Relaxed structures from a DFT study of these cases:
- tetrakis(dimethylamido)zirconium adsorbed on a full inhibitor layer of acetylacetone (enol) (bound by Hacac → C5H7O2* + ½ H2; 2.7 per nm²) on bare Cu(111)
- the reaction [C5H7O2]* + Zr(NMe2)4 → NMe2* + [C5H7O2]Zr(NMe2)3* (Zr(NMe2)4 = tetrakis(dimethylamido)zirconium) at a full inhibitor layer of acetylacetone (enol) (bound by Hacac → C5H7O2* + ½ H2; 2.7 per nm²) on bare Cu(111)
- the reaction Zr(NMe2)4 → Zr(NMe2)3* + NMe2* (Zr(NMe2)4 = tetrakis(dimethylamido)zirconium) at a full inhibitor layer of acetylacetone (enol) (bound by Hacac → C5H7O2* + ½ H2; 2.7 per nm²) on bare Cu(111)
- tetrakis(dimethylamido)zirconium adsorbed on a full inhibitor layer of acetylacetone (enol) (bound by Hacac → C5H7O2* + ½ H2; 2.7 per nm²), less one molecule per cell, on bare Cu(111)
- the reaction [C5H7O2]* + Zr(NMe2)4 → NMe2* + [C5H7O2]Zr(NMe2)3* (Zr(NMe2)4 = tetrakis(dimethylamido)zirconium) at a full inhibitor layer of acetylacetone (enol) (bound by Hacac → C5H7O2* + ½ H2; 2.7 per nm²), less one molecule per cell, on bare Cu(111)
- the reaction Zr(NMe2)4 → Zr(NMe2)3* + NMe2* (Zr(NMe2)4 = tetrakis(dimethylamido)zirconium) at a full inhibitor layer of acetylacetone (enol) (bound by Hacac → C5H7O2* + ½ H2; 2.7 per nm²), less one molecule per cell, on bare Cu(111)

They can include metastable forms and reference structures, such as a clean host or a free molecule. Learned potentials proposed many of the starting structures, and made any amorphous part.

A slab (C28Cu108H52N4O8Zr), relaxed in r2SCAN+rVV10 with the first 54 atoms held:
201
Lattice="13.0813 0 0 -6.5407 11.3288 0 0 0 30" pbc="T T F"
Cu 2.907 0 6
Cu 7.267 0 6
Cu 11.628 0 6
Cu 0.727 1.259 6
Cu 5.087 1.259 6
Cu 9.448 1.259 6
Cu -1.454 2.518 6
Cu 2.907 2.518 6
Cu 7.267 2.518 6
Cu 0.727 3.776 6
Cu 5.087 3.776 6
Cu 9.448 3.776 6
Cu -1.454 5.035 6
Cu 2.907 5.035 6
Cu 7.267 5.035 6
Cu -3.634 6.294 6
Cu 0.727 6.294 6
Cu 5.087 6.294 6
Cu -1.454 7.553 6
Cu 2.907 7.553 6
Cu 7.267 7.553 6
Cu -3.634 8.811 6
Cu 0.727 8.811 6
Cu 5.087 8.811 6
Cu -5.814 10.07 6
Cu -1.453 10.07 6
Cu 2.907 10.07 6
Cu 1.454 0 8.056
Cu 5.814 0 8.056
Cu 10.174 0 8.056
Cu -0.727 1.259 8.056
Cu 3.634 1.259 8.056
Cu 7.994 1.259 8.056
Cu 1.454 2.518 8.056
Cu 5.814 2.518 8.056
Cu 10.174 2.518 8.056
Cu -0.727 3.776 8.056
Cu 3.634 3.776 8.056
Cu 7.994 3.776 8.056
Cu -2.907 5.035 8.056
Cu 1.454 5.035 8.056
Cu 5.814 5.035 8.056
Cu -0.727 6.294 8.056
Cu 3.634 6.294 8.056
Cu 7.994 6.294 8.056
Cu -2.907 7.553 8.056
Cu 1.454 7.553 8.056
Cu 5.814 7.553 8.056
Cu -5.087 8.811 8.056
Cu -0.727 8.811 8.056
Cu 3.634 8.811 8.056
Cu -2.907 10.07 8.056
Cu 1.454 10.07 8.056
Cu 5.814 10.07 8.056
Cu 2.164 1.244 10.094
Cu 6.552 1.221 10.124
Cu 10.906 1.236 10.12
Cu -0.022 2.501 10.09
Cu 4.368 2.503 10.062
Cu 8.71 2.509 10.077
Cu 2.158 3.77 10.103
Cu 6.536 3.76 10.08
Cu 10.903 3.769 10.134
Cu -0.016 5.028 10.145
Cu 4.344 5.017 10.085
Cu 8.711 5.016 10.077
Cu -2.184 6.269 10.088
Cu 2.16 6.274 10.118
Cu 6.543 6.294 10.1
Cu 4.34 7.534 10.087
Cu 8.698 7.534 10.089
Cu -2.184 8.797 10.052
Cu 2.156 8.783 10.119
Cu 6.555 8.806 10.131
Cu -4.38 10.066 10.119
Cu 0.006 10.057 10.109
Cu 4.368 10.074 10.09
Cu -2.203 11.325 10.091
Cu 2.157 11.315 10.095
Cu 0.016 7.553 10.153
Cu 6.536 11.295 10.156
Cu -1.525 10.056 12.049
Cu 2.93 10.056 12.047
Cu 0.736 1.245 12.094
Cu 5.085 1.263 12.107
Cu 9.399 1.265 12.089
Cu 2.959 2.507 12.082
Cu 7.25 2.508 12.14
Cu 0.762 3.733 12.125
Cu 5.1 3.752 12.111
Cu 9.397 3.764 12.13
Cu 2.942 4.975 12.143
Cu 7.258 4.996 12.121
Cu 5.094 6.247 12.083
Cu 9.41 6.258 12.111
Cu -1.501 7.564 12.076
Cu -3.615 8.744 12.06
Cu 5.051 8.766 12.075
Cu 2.934 0.014 12.161
Cu 11.54 2.518 12.159
Cu -1.533 5.037 12.201
Cu 0.725 6.285 12.183
Cu 2.927 7.542 12.153
Cu 7.252 7.477 12.195
Cu 5.069 11.306 12.21
Cu 7.241 0.013 12.259
Cu 0.687 8.834 12.268
Cu 7.28 10.009 12.251
O -0.009 2.419 13.684
O 2.231 6.335 13.836
N 0.717 10.085 13.834
O -0.466 5.681 13.888
O -4.655 10.996 13.901
O 7.06 8.567 13.961
H 2.837 10.077 14.138
H -1.387 10.099 14.174
O 5.076 11.269 14.198
H 4.495 3.296 14.561
C -0.438 10.177 14.725
C 1.893 10.18 14.694
C 0.314 2.243 14.931
H 2.239 3.073 14.872
H 7.514 3.88 14.85
H 5.294 4.818 14.897
H 3.87 0.759 15.036
H 9.805 3.395 15.026
C -0.457 6.294 15.01
H 8.021 6.296 14.996
C 1.999 6.727 15.037
C 7.735 8.389 15.032
C -4.193 10.595 15.026
H 9.882 1.64 15.081
H -2.35 7.224 15.065
H 3.822 7.806 15.184
H 1.924 11.143 15.222
H 0.99 4.228 15.274
H -0.44 11.134 15.267
C 12.063 0.157 15.354
C 4.897 3.92 15.374
C 1.321 3.206 15.457
H -0.425 9.366 15.468
H 1.874 9.392 15.457
C 0.724 6.758 15.613
C -4.501 9.354 15.596
C -0.177 1.228 15.734
C 9.676 2.533 15.681
C 7.273 3.227 15.68
H -2.35 5.574 15.666
C -1.781 6.506 15.671
C 7.603 7.044 15.681
C 3.256 0.209 15.753
H 6.545 6.798 15.801
C 3.198 7.173 15.821
H 4.072 4.157 16.046
C 5.943 3.141 16.094
H 3.796 6.297 16.084
H 5.246 9.5 16.063
C 8.291 2.448 16.233
H 2.644 0.941 16.285
C 5.082 10.518 16.421
H 10.405 2.553 16.493
H 1.538 3.066 16.515
H -4.021 9.109 16.535
H -2.649 11.038 16.486
H 8.113 6.978 16.641
H 0.642 7.178 16.608
H 4.005 10.638 16.58
H -1.693 6.889 16.687
H 2.935 7.701 16.737
H 0.151 1.237 16.766
O 5.531 2.397 17.048
O 8.099 1.626 17.193
H 5.598 10.664 17.369
H -0.69 8.827 17.662
H 1.762 9.288 17.666
H 3.412 2.463 18.091
C 1.589 9.931 18.545
N 0.263 10.501 18.53
H 2.354 10.711 18.526
Zr 6.5 1.222 18.596
C -0.752 9.475 18.551
H -1.75 9.919 18.569
H 2.523 1.143 18.888
C 3.315 1.899 19.019
N 4.577 1.297 19.357
H 9.46 1.506 19.354
H -0.656 8.82 19.433
H 1.762 9.312 19.441
H 2.969 2.585 19.808
N 7.592 2.115 20.107
C 9.036 2.054 20.198
H 9.482 3.061 20.193
C 4.501 0.563 20.607
H -2.77 11.069 20.556
H 5.471 0.119 20.863
H 9.364 1.56 21.125
H 5.953 2.943 21.127
C 7.039 2.878 21.207
H 7.437 3.905 21.223
H 4.208 1.212 21.446
H 7.284 2.426 22.181

A slab (C28Cu108H52N4O8Zr), relaxed in r2SCAN+rVV10 with the first 54 atoms held:
201
Lattice="13.0813 0 0 -6.5407 11.3288 0 0 0 30" pbc="T T F"
Cu 2.907 0 6
Cu 7.267 0 6
Cu 11.628 0 6
Cu 0.727 1.259 6
Cu 5.087 1.259 6
Cu 9.448 1.259 6
Cu -1.454 2.518 6
Cu 2.907 2.518 6
Cu 7.267 2.518 6
Cu 0.727 3.776 6
Cu 5.087 3.776 6
Cu 9.448 3.776 6
Cu -1.454 5.035 6
Cu 2.907 5.035 6
Cu 7.267 5.035 6
Cu -3.634 6.294 6
Cu 0.727 6.294 6
Cu 5.087 6.294 6
Cu -1.454 7.553 6
Cu 2.907 7.553 6
Cu 7.267 7.553 6
Cu -3.634 8.811 6
Cu 0.727 8.811 6
Cu 5.087 8.811 6
Cu -5.814 10.07 6
Cu -1.453 10.07 6
Cu 2.907 10.07 6
Cu 1.454 0 8.056
Cu 5.814 0 8.056
Cu 10.174 0 8.056
Cu -0.727 1.259 8.056
Cu 3.634 1.259 8.056
Cu 7.994 1.259 8.056
Cu 1.454 2.518 8.056
Cu 5.814 2.518 8.056
Cu 10.174 2.518 8.056
Cu -0.727 3.776 8.056
Cu 3.634 3.776 8.056
Cu 7.994 3.776 8.056
Cu -2.907 5.035 8.056
Cu 1.454 5.035 8.056
Cu 5.814 5.035 8.056
Cu -0.727 6.294 8.056
Cu 3.634 6.294 8.056
Cu 7.994 6.294 8.056
Cu -2.907 7.553 8.056
Cu 1.454 7.553 8.056
Cu 5.814 7.553 8.056
Cu -5.087 8.811 8.056
Cu -0.727 8.811 8.056
Cu 3.634 8.811 8.056
Cu -2.907 10.07 8.056
Cu 1.454 10.07 8.056
Cu 5.814 10.07 8.056
Cu 2.172 1.235 10.114
Cu 6.55 1.22 10.122
Cu 10.904 1.24 10.121
Cu -0.019 2.509 10.091
Cu 4.365 2.503 10.064
Cu 8.709 2.51 10.076
Cu -2.176 3.773 10.136
Cu 2.157 3.769 10.105
Cu 6.534 3.758 10.078
Cu 4.345 5.019 10.09
Cu 8.708 5.019 10.073
Cu -2.18 6.266 10.091
Cu 2.163 6.273 10.116
Cu 6.544 6.292 10.1
Cu 4.336 7.531 10.085
Cu 8.707 7.545 10.094
Cu 0.018 7.555 10.147
Cu -2.201 8.798 10.074
Cu 2.156 8.784 10.121
Cu 6.546 8.795 10.095
Cu -4.366 10.068 10.121
Cu 0.004 10.056 10.106
Cu 4.367 10.075 10.093
Cu -2.205 11.327 10.1
Cu 2.158 11.314 10.096
Cu 6.526 11.312 10.127
Cu -0.014 5.028 10.15
Cu -1.516 10.058 12.045
Cu 0.74 1.227 12.098
Cu 5.087 1.27 12.102
Cu 9.404 1.265 12.089
Cu 2.957 2.513 12.081
Cu 7.253 2.51 12.138
Cu 0.76 3.733 12.135
Cu 5.104 3.753 12.113
Cu 9.402 3.762 12.125
Cu 2.949 4.979 12.149
Cu 7.259 4.998 12.118
Cu 9.42 6.245 12.089
Cu 5.097 6.254 12.102
Cu 2.933 7.545 12.148
Cu -1.493 7.559 12.071
Cu -3.608 8.763 12.124
Cu 5.064 8.76 12.077
Cu 2.933 10.053 12.053
Cu 7.223 10.069 12.121
Cu 11.55 2.517 12.152
Cu -1.52 5.043 12.226
Cu 0.705 6.295 12.176
Cu 7.227 7.471 12.169
Cu -3.636 11.323 12.227
Cu 5.063 11.311 12.222
Cu 7.243 0.018 12.251
Cu 0.689 8.837 12.279
O 7.957 8.779 13.647
O 0.034 2.39 13.695
O 2.134 6.303 13.779
N 0.698 10.113 13.835
O -0.496 5.483 13.973
H -1.411 10.086 14.148
H 2.813 10.141 14.156
O 5.097 11.23 14.218
O -3.754 11.297 14.233
H 4.693 3.228 14.642
C -0.472 10.211 14.706
C 1.864 10.221 14.708
H 2.357 2.989 14.762
H 7.689 3.894 14.824
C 0.437 2.156 14.908
H 9.995 3.403 14.933
H 5.441 4.792 14.891
H 8.11 6.495 14.949
H -2.343 7.215 14.948
C -4.946 8.614 14.927
C -0.499 6.203 15.024
C 1.941 6.688 14.995
H 10.063 1.648 15.055
H 3.683 7.897 15.104
H 6.55 7.233 15.227
H -0.508 11.189 15.208
H 1.874 11.18 15.245
C 12.171 0.077 15.346
H 1.139 4.119 15.326
C 1.482 3.087 15.418
C 5.081 3.906 15.418
C -3.757 10.789 15.379
C 7.614 7.323 15.471
H -0.449 9.428 15.481
H 1.85 9.424 15.462
C 9.881 2.567 15.624
C -1.826 6.528 15.633
C 0.686 6.704 15.603
C -0.018 1.112 15.699
C 7.481 3.276 15.69
H -2.442 5.629 15.703
C 3.162 7.16 15.723
C -4.308 9.527 15.74
H 3.845 6.316 15.847
H 3.727 1.23 16.149
H 4.257 4.149 16.089
H 5.471 9.404 16.058
C 8.517 2.509 16.225
C 6.167 3.202 16.158
H 10.637 2.612 16.41
H 1.774 2.876 16.446
C 5.238 10.413 16.409
C 3.428 0.243 16.493
H 7.762 7.222 16.545
H 4.154 10.461 16.548
H -1.742 7.008 16.608
H 0.61 7.165 16.58
H 0.379 1.076 16.705
H 2.939 7.584 16.701
H -4.223 9.259 16.787
H -2.223 11.045 16.849
O 8.355 1.71 17.211
O 5.805 2.523 17.177
H 2.757 0.336 17.35
H 5.732 10.587 17.364
H 1.746 9.267 17.627
H -0.708 8.994 17.897
H 2.529 10.694 18.312
H 3.789 2.795 18.422
C 1.733 9.964 18.48
N 0.45 10.616 18.606
Zr 6.835 1.355 18.701
C -0.609 9.651 18.78
H -1.568 10.149 18.932
H 9.846 1.373 19.259
H 2.897 1.641 19.442
C 3.771 2.312 19.399
H 1.99 9.383 19.38
N 4.999 1.596 19.617
H -0.428 8.994 19.647
C 9.534 1.97 20.118
N 8.097 2.154 20.132
H 10.063 2.934 20.056
H 3.608 3.085 20.167
H 4.19 0.138 20.93
C 4.989 0.894 20.888
H 9.888 1.466 21.03
H 5.939 0.371 21.057
H 6.62 3.146 21.246
H 8.192 3.96 21.226
C 7.697 2.977 21.254
H 4.841 1.578 21.736
H 7.964 2.514 22.217

A slab (C23Cu108H45N4O6Zr), relaxed in r2SCAN+rVV10 with the first 54 atoms held:
187
Lattice="13.0813 0 0 -6.5407 11.3288 0 0 0 27.5" pbc="T T F"
Cu 2.907 0 6
Cu 7.267 0 6
Cu 11.628 0 6
Cu 0.727 1.259 6
Cu 5.087 1.259 6
Cu 9.448 1.259 6
Cu -1.454 2.518 6
Cu 2.907 2.518 6
Cu 7.267 2.518 6
Cu 0.727 3.776 6
Cu 5.087 3.776 6
Cu 9.448 3.776 6
Cu -1.454 5.035 6
Cu 2.907 5.035 6
Cu 7.267 5.035 6
Cu -3.634 6.294 6
Cu 0.727 6.294 6
Cu 5.087 6.294 6
Cu -1.454 7.553 6
Cu 2.907 7.553 6
Cu 7.267 7.553 6
Cu -3.634 8.811 6
Cu 0.727 8.811 6
Cu 5.087 8.811 6
Cu -5.814 10.07 6
Cu -1.453 10.07 6
Cu 2.907 10.07 6
Cu 1.454 0 8.055
Cu 5.814 0 8.055
Cu 10.174 0 8.055
Cu -0.727 1.259 8.055
Cu 3.634 1.259 8.055
Cu 7.994 1.259 8.055
Cu 1.454 2.518 8.055
Cu 5.814 2.518 8.055
Cu 10.174 2.518 8.055
Cu -0.727 3.776 8.055
Cu 3.634 3.776 8.055
Cu 7.994 3.776 8.055
Cu -2.907 5.035 8.055
Cu 1.454 5.035 8.055
Cu 5.814 5.035 8.055
Cu -0.727 6.294 8.055
Cu 3.634 6.294 8.055
Cu 7.994 6.294 8.055
Cu -2.907 7.553 8.055
Cu 1.454 7.553 8.055
Cu 5.814 7.553 8.055
Cu -5.087 8.811 8.055
Cu -0.727 8.811 8.055
Cu 3.634 8.811 8.055
Cu -2.907 10.07 8.055
Cu 1.454 10.07 8.055
Cu 5.814 10.07 8.055
Cu 8.736 0.008 10.128
Cu 2.168 1.23 10.14
Cu 6.54 1.245 10.085
Cu 10.886 1.251 10.139
Cu -0.003 2.502 10.089
Cu 4.348 2.496 10.062
Cu 8.723 2.493 10.139
Cu 2.189 3.792 10.12
Cu 6.542 3.764 10.072
Cu 10.895 3.751 10.117
Cu -0.006 5.029 10.059
Cu 4.328 5.033 10.106
Cu 8.72 5.021 10.119
Cu -2.21 6.271 10.106
Cu 2.19 6.263 10.102
Cu 6.541 6.291 10.102
Cu 8.717 7.524 10.139
Cu 0.009 7.553 10.098
Cu 4.342 7.552 10.054
Cu -2.193 8.792 10.088
Cu 2.14 8.806 10.109
Cu 6.537 8.804 10.085
Cu 0.014 10.03 10.101
Cu -4.366 10.061 10.116
Cu 4.352 10.071 10.094
Cu -2.205 11.309 10.09
Cu 6.525 11.327 10.118
Cu 5.034 3.754 12.041
Cu 5.075 1.248 12.081
Cu 7.204 2.44 12.11
Cu 2.909 2.53 12.102
Cu -1.453 2.552 12.143
Cu 0.743 3.796 12.086
Cu 9.504 3.752 12.139
Cu -1.413 5.021 12.107
Cu 7.197 5.064 12.093
Cu 0.727 6.267 12.082
Cu 5.06 6.318 12.069
Cu -1.447 7.501 12.071
Cu 7.213 7.532 12.141
Cu 2.888 7.55 12.085
Cu -3.549 8.785 12.113
Cu 5.026 8.784 12.102
Cu 2.881 10.018 12.127
Cu -1.43 10.053 12.059
Cu 7.223 10.081 12.096
Cu 0.708 11.289 12.085
Cu 0.765 1.273 12.157
Cu 5.036 11.242 12.154
Cu -3.622 11.325 12.23
Cu 9.443 1.201 12.291
Cu 9.453 6.24 12.258
Cu 2.902 5.078 12.42
Cu 0.71 8.754 12.404
O 7.849 3.703 13.571
O -4.978 8.855 13.609
O -0.713 1.253 13.676
O -3.206 11.112 14.21
H 5.253 4.726 14.325
O 9.417 6.027 14.337
O 9.44 1.256 14.378
N 0.367 8.74 14.423
H -1.731 9.095 14.393
N 3.18 5.184 14.474
H 4.87 6.439 14.505
H -1.275 7.384 14.455
H -0.135 4.505 14.595
H 5.677 2.716 14.656
H 3.408 3.084 14.735
Zr 1.849 7.014 14.708
H 1.601 10.446 14.674
H -0.129 10.785 14.672
H 1.484 1.486 14.803
H 1.754 3.683 14.796
C 7.55 3.697 14.835
C 4.574 5.436 14.819
C -0.999 8.384 14.803
H 5.941 8.358 14.941
C -5.109 8.889 14.898
H 3.613 9.844 14.912
C -0.643 1.368 14.964
H 7.023 1.665 15.008
C 0.635 10.056 14.992
C 2.776 3.921 15.074
H 7.021 6.998 15.128
C 6.589 2.636 15.257
C 6.871 8.039 15.427
C -3.426 10.695 15.375
C 9.973 1.324 15.514
H -1.409 5.253 15.539
C 9.009 5.647 15.459
C 0.722 1.368 15.573
C -0.364 4.921 15.582
C 8.085 4.599 15.73
C -4.33 9.667 15.739
C 11.35 1.429 15.811
H 4.745 5.346 15.903
N 0.53 6.006 15.918
N 3.106 8.076 15.938
H -1.109 8.401 15.9
C 3.646 9.417 15.919
H 0.882 0.408 16.067
H 0.618 10.011 16.096
H 2.834 3.967 16.177
H 4.694 9.432 16.244
H 0.824 2.149 16.327
H 6.339 2.682 16.316
H -0.305 4.106 16.32
H 3.734 1.154 16.355
H -2.952 7.222 16.397
H -1.616 11.193 16.376
C 3.857 0.076 16.48
H 6.758 8.105 16.508
H 8.189 0.693 16.554
H 3.095 10.08 16.598
C 9.072 1.301 16.734
C -3.559 6.369 16.686
H 7.788 4.488 16.766
H -4.488 9.522 16.801
H 11.596 1.501 16.864
H 8.745 2.321 16.948
H 3.031 6.387 17.205
C 3.44 7.402 17.179
H -2.966 5.682 17.296
C 0.288 6.476 17.267
H 8.689 6.707 17.306
H 4.529 7.32 17.306
H -0.776 6.696 17.428
H 0.841 7.396 17.473
H -3.009 11.106 17.475
H 9.6 0.927 17.611
H 0.582 5.726 18.019
H 3.045 7.94 18.055

A slab (C23Cu108H45N4O6Zr), relaxed in r2SCAN+rVV10 with the first 54 atoms held:
187
Lattice="13.0813 0 0 -6.5407 11.3288 0 0 0 27.5" pbc="T T F"
Cu 2.907 0 6
Cu 7.267 0 6
Cu 11.628 0 6
Cu 0.727 1.259 6
Cu 5.087 1.259 6
Cu 9.448 1.259 6
Cu -1.454 2.518 6
Cu 2.907 2.518 6
Cu 7.267 2.518 6
Cu 0.727 3.776 6
Cu 5.087 3.776 6
Cu 9.448 3.776 6
Cu -1.454 5.035 6
Cu 2.907 5.035 6
Cu 7.267 5.035 6
Cu -3.634 6.294 6
Cu 0.727 6.294 6
Cu 5.087 6.294 6
Cu -1.454 7.553 6
Cu 2.907 7.553 6
Cu 7.267 7.553 6
Cu -3.634 8.811 6
Cu 0.727 8.811 6
Cu 5.087 8.811 6
Cu -5.814 10.07 6
Cu -1.453 10.07 6
Cu 2.907 10.07 6
Cu 1.454 0 8.055
Cu 5.814 0 8.055
Cu 10.174 0 8.055
Cu -0.727 1.259 8.055
Cu 3.634 1.259 8.055
Cu 7.994 1.259 8.055
Cu 1.454 2.518 8.055
Cu 5.814 2.518 8.055
Cu 10.174 2.518 8.055
Cu -0.727 3.776 8.055
Cu 3.634 3.776 8.055
Cu 7.994 3.776 8.055
Cu -2.907 5.035 8.055
Cu 1.454 5.035 8.055
Cu 5.814 5.035 8.055
Cu -0.727 6.294 8.055
Cu 3.634 6.294 8.055
Cu 7.994 6.294 8.055
Cu -2.907 7.553 8.055
Cu 1.454 7.553 8.055
Cu 5.814 7.553 8.055
Cu -5.087 8.811 8.055
Cu -0.727 8.811 8.055
Cu 3.634 8.811 8.055
Cu -2.907 10.07 8.055
Cu 1.454 10.07 8.055
Cu 5.814 10.07 8.055
Cu 8.724 -0.001 10.114
Cu 2.177 1.254 10.065
Cu 6.543 1.254 10.107
Cu 10.892 1.26 10.13
Cu -0.021 2.513 10.122
Cu 4.356 2.503 10.075
Cu 8.714 2.498 10.13
Cu 10.891 3.748 10.116
Cu 2.156 3.761 10.119
Cu 6.542 3.763 10.099
Cu 0.011 5.011 10.096
Cu 4.357 5.02 10.078
Cu 8.712 5.027 10.11
Cu -2.205 6.283 10.082
Cu 2.186 6.28 10.09
Cu 6.547 6.293 10.132
Cu 0.001 7.535 10.079
Cu 4.349 7.539 10.078
Cu -2.207 8.81 10.139
Cu 2.167 8.799 10.081
Cu 6.533 8.786 10.096
Cu -4.363 10.038 10.102
Cu -0.03 10.048 10.118
Cu 4.344 10.053 10.074
Cu -2.178 11.303 10.098
Cu 6.528 11.319 10.061
Cu 8.716 7.544 10.18
Cu 2.886 0.027 12.071
Cu 0.742 1.198 12.069
Cu 5.066 1.25 12.113
Cu 2.913 2.492 12.122
Cu 5.035 3.756 12.104
Cu 9.495 3.769 12.109
Cu -1.42 5.036 12.053
Cu 2.908 5.015 12.135
Cu 7.195 5.062 12.131
Cu 0.751 6.279 12.116
Cu 5.044 6.278 12.117
Cu -1.409 7.524 12.066
Cu 2.901 7.53 12.124
Cu 0.742 8.784 12.13
Cu 5.038 8.784 12.116
Cu 2.895 10.011 12.124
Cu 7.231 10.079 12.075
Cu 5.097 11.248 12.08
Cu 0.716 11.285 12.129
Cu 9.428 1.159 12.207
Cu 7.207 2.439 12.159
Cu 11.631 2.467 12.207
Cu 0.77 3.752 12.219
Cu -3.613 6.269 12.172
Cu 7.188 7.545 12.225
Cu -3.633 8.814 12.233
Cu -1.428 10.076 12.235
O 8.005 3.72 13.581
O -0.316 3.09 13.913
O 8.106 8.355 13.919
O 10.293 1.777 13.968
O -2.516 9.624 13.966
O -3.301 5.886 14.104
H 0.792 6.136 14.253
H 3.681 5.121 14.527
H 1.173 8.631 14.743
H 4.419 0.854 14.762
H 1.98 1.9 14.833
H -0.874 6.347 14.844
H 5.739 9.191 14.831
H 3.314 10.602 14.808
C -0.075 2.351 14.934
C 7.897 3.729 14.879
C -5.228 9.098 14.929
C -3.035 10.287 14.933
C 10.81 1.16 14.961
H 7.335 1.696 15.02
H 5.998 2.824 15.068
H 3.291 6.746 15.107
C 0.157 6.158 15.173
C 9.366 5.715 15.278
H -0.48 8.742 15.35
C 7.019 2.66 15.432
C 3.8 5.816 15.385
C -4.321 10.042 15.435
C 4.339 0.058 15.516
C 12.084 1.446 15.473
C 1.302 2.438 15.512
H 1.647 3.474 15.544
H 4.881 6.029 15.45
C 10.007 0.05 15.57
H 0.182 5.137 15.581
C 0.546 8.482 15.645
C 6.51 8.927 15.567
C 8.496 4.673 15.69
H -1.186 11.027 15.696
H 9.014 0.414 15.845
H 6.359 7.872 15.81
H -2.948 7.614 15.868
N 0.631 7.127 16.128
H 3.951 3.304 16.178
H 12.408 0.872 16.331
C -3.199 6.661 16.331
H -4.645 10.635 16.279
H 3.916 0.473 16.43
H 0.884 9.183 16.413
H 3.949 10.94 16.441
H 1.371 1.993 16.505
H 7.017 2.628 16.521
H 6.385 9.537 16.46
N 3.271 5.258 16.607
H 8.286 4.605 16.75
H -2.284 6.256 16.775
C 3.981 4.06 16.98
H -3.92 6.809 17.136
H 5.044 4.263 17.185
H 3.563 8.292 17.25
H -1.15 4.385 17.478
Zr 1.669 6.145 17.588
H 3.548 3.604 17.876
H -0.504 2.927 18.233
C 3.431 8.459 18.326
C -0.646 4.009 18.372
H 3.157 9.518 18.457
N 0.61 4.689 18.579
H 4.414 8.31 18.802
N 2.42 7.576 18.867
H -1.329 4.141 19.225
H 1.591 3.073 19.548
C 1.356 4.14 19.692
H 2.312 4.668 19.82
C 2.223 7.768 20.283
H 1.893 8.793 20.511
H 0.812 4.234 20.644
H 1.459 7.085 20.662
H 3.148 7.593 20.857
